Relaxed structures: Pm-3m KMgH3(100) on F-43m GaAs(100)

2 cells of KMgH3(100) on 2 of GaAs(100), with [01-1] along [001]; the film is strained by +0.5% and +0.5% in the plane and −0.1% along its normal. The learned potential PET-MAD placed the film on the substrate, for up to three pairs of terminations. DFT then relaxed up to 6 Å on each side of the interface, with the rest of the substrate held and the rest of the film rigid, and the same atoms of each slab alone.

The interface (16 As, 16 Ga, 30 H, 10 K and 10 Mg atoms), relaxed in r2SCAN+rVV10:
82
Lattice="3.9949 3.9949 0 -3.9949 3.9949 0 0 0 56" pbc="T T F"
Ga -3.994 3.994 6.832
As -0.006 2.286 6.927
As -0.003 5.702 6.926
Ga 1.994 1.995 8.434
Ga 1.993 5.991 8.433
As -2 3.992 9.882
As 1.999 3.991 9.88
Ga 0 0 11.289
Ga 0 3.995 11.289
As 0 1.998 12.702
As 0 5.992 12.702
Ga -1.998 1.998 14.114
Ga 1.998 1.998 14.114
As -1.998 3.995 15.526
As 1.997 3.995 15.526
Ga 0 0 16.939
Ga 0 3.995 16.939
As 0 1.998 18.351
As 0 5.992 18.351
Ga -1.998 1.998 19.764
Ga 1.998 1.998 19.764
As -1.998 3.995 21.176
As 1.997 3.995 21.176
Ga -0.007 3.994 22.58
Ga 0.003 7.986 22.594
As -0.004 2.004 23.989
As -0.012 5.979 23.995
Ga 1.985 2.003 25.418
Ga 1.993 5.96 25.397
As -2.296 3.965 26.827
As 2.207 4 26.945
Ga -0.07 4 27.55
H -0.154 3.903 29.283
K 1.679 1.844 29.353
H -0.267 1.821 31.27
H 1.726 3.812 31.318
H -2.328 3.888 31.268
Mg -0.292 3.857 31.266
H -0.348 5.889 31.276
Mg 3.685 3.853 31.433
K 1.693 5.853 33.238
K 1.692 1.853 33.284
H -0.312 3.852 33.263
H 3.697 3.853 33.328
H -0.306 1.855 35.273
H -2.304 3.852 35.273
Mg -0.306 3.852 35.273
H 1.691 3.852 35.273
Mg 3.689 3.852 35.273
H -0.306 5.85 35.273
K 1.691 1.855 37.257
H -0.306 3.852 37.257
H 3.689 3.852 37.257
K 1.691 5.85 37.257
H -0.306 1.855 39.241
H -2.304 3.852 39.241
Mg -0.306 3.852 39.241
H 1.691 3.852 39.241
Mg 3.689 3.852 39.241
H -0.306 5.85 39.241
K 1.691 1.855 41.226
H -0.306 3.852 41.226
H 3.689 3.852 41.226
K 1.691 5.85 41.226
H -0.306 1.855 43.21
H -2.304 3.852 43.21
Mg -0.306 3.852 43.21
H 1.691 3.852 43.21
Mg 3.689 3.852 43.21
H -0.306 5.85 43.21
H -0.31 3.852 45.113
K 1.688 1.852 45.243
H 3.686 3.851 45.235
K 1.692 5.848 45.199
Mg -0.307 3.849 46.973
H -0.358 1.916 47.183
H -2.241 3.8 47.187
H 1.623 3.904 47.186
H -0.255 5.783 47.183
Mg 3.688 3.848 47.328
K 1.692 5.848 49.135
H 3.68 3.843 49.204

The strained slab of Pm-3m KMgH3(100) alone (30 H, 10 K and 10 Mg atoms), relaxed in r2SCAN+rVV10:
50
Lattice="3.9949 3.9949 0 -3.9949 3.9949 0 0 0 33.6" pbc="T T F"
H -0.332 3.837 6.818
K 1.669 1.843 6.891
Mg -0.328 3.841 8.702
H -0.276 1.78 8.834
H 1.735 3.791 8.831
H -2.391 3.893 8.831
H -0.379 5.903 8.834
Mg 3.667 3.841 9.068
K 1.67 1.845 10.838
H -0.328 3.843 10.789
K 1.67 5.84 10.792
H 3.666 3.842 10.92
H -0.328 1.846 12.828
H -2.325 3.843 12.828
Mg -0.328 3.843 12.828
H 1.67 3.843 12.828
Mg 3.667 3.843 12.828
H -0.328 5.841 12.828
K 1.67 1.846 14.813
H -0.328 3.843 14.813
H 3.667 3.843 14.813
K 1.67 5.841 14.813
H -0.328 1.846 16.797
H -2.325 3.843 16.797
Mg -0.328 3.843 16.797
H 1.67 3.843 16.797
Mg 3.667 3.843 16.797
H -0.328 5.841 16.797
K 1.67 1.846 18.782
H -0.328 3.843 18.782
H 3.667 3.843 18.782
K 1.67 5.841 18.782
H -0.328 1.846 20.766
H -2.325 3.843 20.766
Mg -0.328 3.843 20.766
H 1.67 3.843 20.766
Mg 3.667 3.843 20.766
H -0.328 5.841 20.766
H -0.331 3.843 22.669
K 1.667 1.843 22.799
H 3.665 3.842 22.791
K 1.671 5.839 22.755
Mg -0.328 3.84 24.529
H -0.379 1.907 24.739
H -2.262 3.791 24.742
H 1.602 3.895 24.742
H -0.276 5.774 24.739
Mg 3.667 3.838 24.884
K 1.67 5.839 26.691
H 3.659 3.834 26.76

The interface (16 As, 16 Ga, 30 H, 10 K and 10 Mg atoms), relaxed in r2SCAN+rVV10:
82
Lattice="3.9949 3.9949 0 -3.9949 3.9949 0 0 0 57.6" pbc="T T F"
As 0.002 5.972 6.939
Ga -1.498 5.989 8.724
Ga 1.494 5.989 8.731
As -1.999 3.994 10.05
As 1.998 3.991 10.052
Ga 0 0.022 11.484
Ga -0.001 3.974 11.483
As 0 1.998 12.898
As 0 5.992 12.898
Ga -1.998 1.998 14.311
Ga 1.998 1.998 14.311
As -1.998 3.995 15.723
As 1.997 3.995 15.723
Ga 0 0 17.136
Ga 0 3.995 17.136
As 0 1.998 18.548
As 0 5.992 18.548
Ga -1.998 1.998 19.961
Ga 1.998 1.998 19.961
As -1.998 3.995 21.373
As 1.997 3.995 21.373
Ga 0 0 22.785
Ga 0 3.995 22.785
As -0.02 1.994 24.206
As 0 5.997 24.183
Ga 2.006 2.01 25.584
Ga 1.964 5.969 25.63
As -1.942 4.004 27.007
As 1.941 3.957 27.066
Ga 0.03 0.588 28.172
Ga -0.056 3.945 28.601
H 0.012 5.276 29.462
As -0.371 1.986 30.006
K 2.541 3.131 30.777
Mg 0.435 1.372 32.733
H -1.503 5.354 32.737
H 0.44 7.295 32.697
H 0.532 3.381 32.824
Mg 0.503 5.322 32.932
H 2.449 5.266 32.889
H 0.486 1.332 34.749
K -1.534 3.354 34.733
K 2.473 3.334 34.778
H 0.445 5.362 34.824
Mg 0.468 1.347 36.765
H 0.468 3.344 36.765
H -1.529 5.342 36.765
Mg 0.468 5.342 36.765
H 2.466 5.342 36.765
H 0.468 7.339 36.765
H 0.468 1.347 38.75
K -1.529 3.344 38.75
K 2.466 3.344 38.75
H 0.468 5.342 38.75
Mg 0.468 1.347 40.734
H 0.468 3.344 40.734
H -1.529 5.342 40.734
Mg 0.468 5.342 40.734
H 2.466 5.342 40.734
H 0.468 7.339 40.734
H 0.468 1.347 42.719
K -1.529 3.344 42.719
K 2.466 3.344 42.719
H 0.468 5.342 42.719
Mg 0.468 1.347 44.703
H 0.468 3.344 44.703
H -1.529 5.342 44.703
Mg 0.468 5.342 44.703
H 2.466 5.342 44.703
H 0.468 7.339 44.703
H 0.465 5.341 46.606
H 0.465 1.346 46.727
K -1.529 3.342 46.692
K 2.463 3.342 46.736
Mg 0.468 5.339 48.465
H 0.417 3.405 48.676
H -1.466 5.29 48.679
H 2.397 5.394 48.678
H 0.519 7.273 48.676
Mg 0.467 1.342 48.821
K -1.529 3.342 50.628
H 0.46 1.337 50.697
